Relaxed point defects in HfSnO4 (Cmmm)

Each is one defect in a periodic cell, named by the atoms that it adds and removes. Nearby atoms may have rearranged, and its site needn't be the most stable one. Unless it was free, the lattice is the bulk crystal's, which may come from another functional.

One O vacancy (Hf16O63Sn16), relaxed in r2SCAN:
95
Lattice="-6.8309 -6.7791 6.4027 0 -13.5582 12.8054 13.6619 13.5582 0" pbc="T T T"
O 0.049 -1.317 1.568
O 3.402 2.096 1.584
O 6.824 5.454 1.606
O 10.259 8.846 1.599
O -1.316 -3.376 3.196
Hf 0.003 0 3.206
O 2.071 0 3.225
Hf 3.421 3.384 3.199
O 5.515 3.403 3.207
Hf 6.834 6.779 3.196
O 8.902 6.779 3.177
Hf 10.252 10.163 3.204
O -3.429 -4.683 4.819
Sn 0.007 -3.39 4.8
O -0.007 -1.325 4.797
Sn 3.42 0 4.789
O 3.428 2.067 4.803
Sn 6.841 3.385 4.805
O 6.88 5.462 4.835
Sn 10.149 6.779 4.889
O -2.036 -6.779 6.403
Hf -0.007 -6.779 6.403
O -1.314 -3.382 6.403
O 1.328 -3.378 6.403
Hf 0.005 0 6.403
O 2.094 0 6.403
O 4.734 0 6.403
Hf 6.829 0 6.403
Hf 3.418 3.391 6.403
O 5.513 3.422 6.403
O 8.161 3.358 6.403
Sn -3.513 -6.779 7.917
O 0.017 -8.11 8.007
O 0.017 -5.448 8.007
O 3.408 -4.722 8.003
Sn 0.007 -3.39 8.005
O 3.428 -2.067 8.002
O 6.802 -1.326 8.006
Sn 3.42 0 8.016
O 6.802 1.326 8.006
O 10.256 2.045 8.017
Sn 6.841 3.385 8.001
O 10.232 4.683 7.986
O -2.138 -6.779 9.545
O -5.503 -10.162 9.602
Hf -3.41 -10.163 9.601
Hf -0.057 -6.779 9.597
O 2.06 -6.779 9.624
O 1.328 -3.383 9.606
Hf 3.421 -3.384 9.607
O 5.515 -3.403 9.598
Hf 6.774 0 9.611
O 8.891 0 9.584
O 12.346 3.376 9.61
O 4.693 0 9.663
O -3.423 -11.501 11.205
Sn 0.011 -10.164 11.207
O -3.403 -8.846 11.206
O -0.029 -8.105 11.203
Sn 3.414 -6.779 11.202
O -0.029 -5.454 11.203
O 3.425 -4.734 11.191
Sn 6.838 -3.389 11.203
O 3.402 -2.096 11.222
O 6.848 -1.331 11.201
Sn 10.187 0 11.178
O 6.848 1.331 11.201
O -4.735 -13.558 12.805
O -2.129 -13.558 12.805
Hf -0.167 -13.558 12.805
Hf -3.413 -10.17 12.805
O -1.318 -10.201 12.805
O 1.33 -10.137 12.805
Hf 3.431 -10.138 12.805
O 2.086 -6.779 12.805
O 4.74 -6.779 12.805
Hf 3.431 -3.42 12.805
O 5.517 -3.397 12.805
O 8.159 -3.401 12.805
Sn -3.475 -13.558 14.433
O 0.049 -12.241 14.373
Sn 0.011 -10.164 14.403
O 3.425 -8.825 14.42
Sn 3.414 -6.779 14.408
O 6.824 -5.454 14.411
Sn 6.838 -3.389 14.408
O 10.239 -2.057 14.406
O -2.096 -13.558 15.982
O 1.328 -10.175 16.005
O 4.735 -6.779 16.031
O 8.159 -3.396 16.009
O -3.406 -15.604 17.594
O -0.007 -12.233 17.603
O 3.408 -8.836 17.608
O 6.88 -5.462 17.64
